Relaxed structures from a DFT study of Si on Hf's site in a stack of monoclinic HfO2(010) between Pt(111) electrodes

They can include metastable forms and reference structures, such as a clean host or a free molecule. Learned potentials proposed many of the starting structures, and made any amorphous part.

A periodic cell (Hf56O112Pt80), relaxed in r2SCAN:
248
Lattice="10.9768 0 0 3.1423 9.7328 0 -0.1696 0.1661 30.4492" pbc="T T T"
Pt 11.866 4.725 0.02
Pt 9.348 9.576 0.019
Pt 7.567 2.146 0.063
Pt 10.307 2.287 0.068
Pt 9.072 4.77 0.066
Pt 5.148 7.106 0.083
Pt 10.569 7.196 0.083
Pt 12.005 9.534 0.112
Pt 3.808 9.634 0.111
Pt 2.355 7.141 0.206
Pt 3.497 1.413 2.24
Pt 4.949 3.798 2.228
Pt 6.465 6.227 2.238
Pt 0.751 1.459 2.319
Pt 7.712 3.796 2.316
Pt 2.206 3.854 2.253
Pt 3.718 6.231 2.299
Pt 5.184 8.746 2.278
Pt 7.937 8.684 2.329
Pt 6.199 1.372 2.373
Pt 10.451 3.85 2.373
Pt 9.188 6.254 2.369
Pt 11.926 6.282 2.446
Pt 13.399 8.709 2.443
Pt 8.971 1.396 2.46
Pt 10.657 8.715 2.479
Pt 3.595 2.928 4.51
Pt 5.081 5.343 4.509
Pt 6.547 7.789 4.508
Pt 2.126 0.514 4.565
Pt 4.865 0.479 4.628
Pt 6.341 2.889 4.577
Pt 11.836 2.956 4.646
Pt 2.359 5.365 4.633
Pt 7.832 5.368 4.553
Pt 3.81 7.805 4.595
Pt 10.367 0.519 4.697
Pt 9.086 2.949 4.701
Pt 10.596 5.378 4.732
Pt 9.325 7.819 4.657
Pt 7.628 0.509 4.794
Pt 12.069 7.81 4.77
Pt 6.493 4.457 6.742
Pt 5.183 6.895 6.745
Pt 4.945 2.011 6.844
Pt 3.713 4.483 6.818
Pt 7.988 6.885 6.803
Pt 6.638 9.274 6.818
Pt 2.219 2.031 6.862
Pt 9.239 4.47 6.945
Pt 3.861 9.327 6.883
Pt 7.761 2.088 7.037
Pt 10.462 2.051 6.987
Pt 11.975 4.482 7.038
Pt 2.462 6.891 7.029
Pt 10.726 6.951 7.02
Pt 9.378 9.352 7.036
Pt 12.142 9.362 7.089
Pt 5.116 3.676 8.986
Pt 6.538 6.014 8.984
Pt 3.533 1.049 9.06
Pt 5.184 8.411 9.092
Pt 0.685 1.075 9.163
Pt 6.326 1.238 9.199
Pt 2.389 3.602 9.247
Pt 3.793 6.106 9.243
Pt 7.954 8.29 9.21
Pt 7.894 3.698 9.313
Pt 9.393 5.997 9.258
Pt 10.7 8.446 9.33
Pt 10.609 3.614 9.458
Pt 12.063 6.003 9.496
Pt 13.441 8.436 9.484
Pt 9.007 1.177 9.572
O 3.348 0.461 11.021
O 0.766 1.058 11.197
O 6.235 1.751 11.161
O 4.452 6.14 11.233
O 7.814 7.582 11.239
O 2.895 3.128 11.342
O 10.4 8.783 11.345
O 7.594 4.292 11.382
Hf 6.491 6.008 11.707
Hf 11.663 2.956 11.783
Hf 12.342 8.879 11.888
Hf 4.464 1.699 12.092
Hf 7.887 2.471 12.267
Hf 9.554 7.19 12.317
Hf 3.499 4.829 12.406
Hf 5.061 9.581 12.367
O 9.976 2.512 12.801
O 11.751 7.231 12.799
O 5.456 4.725 12.991
O 3.049 9.098 13.247
O 8.49 0.546 13.322
O 1.491 4.219 13.272
O 3.692 0.255 13.376
O 7.699 6.506 13.431
O 5.401 7.822 13.402
O 6.127 1.768 13.521
O 10.056 5.537 13.488
O 1.388 1.493 13.557
O 3.852 3.032 13.624
O 3.047 6.11 13.838
O 9.294 8.52 13.799
O 7.787 3.575 13.964
Hf 10.345 1.138 14.365
Hf 11.933 5.938 14.393
Hf 7.274 8.335 14.496
Hf 5.741 3.513 14.641
Hf 6.948 0.343 14.909
Hf 8.584 5.208 14.914
Hf 3.84 7.649 14.887
Hf 2.263 2.794 14.966
O 11.177 2.651 15.499
O 12.754 7.545 15.464
O 6.516 5.093 15.618
O 4.994 0.126 15.669
O 8.86 0.911 15.866
O 3.398 9.466 15.938
O 1.821 4.557 15.995
O 10.47 5.763 15.97
O 5.74 8.192 15.952
O 6.517 2.105 16.113
O 4.175 3.331 16.064
O 8.108 6.999 16.05
O 2.579 1.38 16.359
O 4.131 6.31 16.416
O 10.447 8.706 16.402
O 8.863 3.866 16.465
Hf 12.456 8.835 17.005
Hf 4.617 1.505 17.11
Hf 10.884 3.973 17.062
Hf 6.185 6.417 17.101
Hf 8.076 2.309 17.526
Hf 3.355 4.743 17.514
Hf 9.648 7.167 17.501
Hf 4.91 9.583 17.484
O 10.111 2.405 18.139
O 11.691 7.282 18.122
O 5.374 4.875 18.191
O 6.93 9.718 18.185
O 1.456 4.149 18.519
O 3.025 9.01 18.486
O 8.506 0.496 18.588
O 6.143 1.707 18.596
O 3.798 2.929 18.639
O 10.084 5.367 18.623
O 7.725 6.584 18.561
O 5.363 7.802 18.619
O 1.468 1.197 18.975
O 7.732 3.632 19.015
O 3.03 6.072 19.015
O 9.326 8.497 19.013
Hf 10.413 1.054 19.637
Hf 11.978 5.947 19.646
Hf 5.701 3.513 19.674
Hf 7.286 8.375 19.673
Hf 6.97 0.319 20.094
Hf 2.269 2.723 20.089
Hf 8.544 5.182 20.109
Hf 3.832 7.613 20.088
O 11.223 2.586 20.736
O 12.766 7.5 20.737
O 4.946 0.176 20.765
O 6.519 5.036 20.776
O 8.872 0.876 21.102
O 4.175 3.318 21.134
O 10.445 5.776 21.13
O 5.75 8.18 21.124
O 1.805 4.529 21.183
O 8.094 6.968 21.237
O 3.4 9.411 21.185
O 6.509 2.094 21.271
O 8.884 3.789 21.543
O 2.622 1.371 21.576
O 4.16 6.257 21.562
O 10.41 8.72 21.623
Hf 10.875 3.943 22.217
Hf 12.455 8.839 22.245
Hf 4.634 1.521 22.28
Hf 6.179 6.399 22.254
Hf 3.335 4.705 22.646
Hf 8.058 2.267 22.709
Hf 9.643 7.184 22.702
Hf 4.937 9.575 22.673
O 10.088 2.413 23.342
O 5.329 4.887 23.367
O 11.666 7.298 23.366
O 7.004 9.697 23.377
O 3.788 2.926 23.737
O 1.427 4.116 23.713
O 10.063 5.351 23.724
O 5.372 7.778 23.742
O 3.023 8.968 23.681
O 8.488 0.481 23.782
O 7.733 6.642 23.752
O 6.159 1.671 23.865
O 7.666 3.717 24.024
O 2.971 6.06 24.115
O 1.501 1.171 24.16
O 9.406 8.437 24.35
Hf 10.423 1.033 24.803
Hf 5.669 3.511 24.812
Hf 11.948 5.889 24.794
Hf 7.341 8.409 24.884
Hf 8.506 5.203 25.185
Hf 3.882 7.518 25.201
Hf 2.3 2.731 25.294
Hf 7.036 0.278 25.46
O 6.544 5.021 25.873
O 11.275 2.468 25.972
O 12.852 7.233 26.144
O 8.165 9.867 26.064
O 8.921 0.743 26.223
O 4.197 3.165 26.223
O 10.349 5.719 26.2
O 5.75 8.152 26.203
O 3.416 9.257 26.243
O 8.905 3.582 26.331
O 1.741 4.466 26.375
O 4.237 6.068 26.645
O 8.077 6.926 26.612
O 6.55 2.054 26.726
O 2.591 1.383 26.79
O 10.58 8.558 27.093
Hf 10.689 3.827 27.345
Hf 6.196 6.338 27.446
Hf 4.554 1.559 27.472
Hf 12.656 8.97 27.472
Hf 4.979 9.468 27.747
Hf 2.615 5.664 27.821
Hf 9.774 6.86 27.939
Hf 7.77 3.181 28.003
O 6.31 4.571 28.388
O 8.945 4.967 28.388
O 11.491 5.45 28.404
O 6.895 9.633 28.433
O 9.706 2.495 28.502
O 4.997 7.562 28.544
O 13.149 7.406 28.637
O 3.202 9.874 28.579
Pt 4.704 2.372 30.122
Pt 3.399 4.77 30.191
Pt 1.969 2.453 30.308
Pt 7.726 7.319 30.329
Pt 6.084 4.739 30.432
Pt 6.492 9.78 30.442
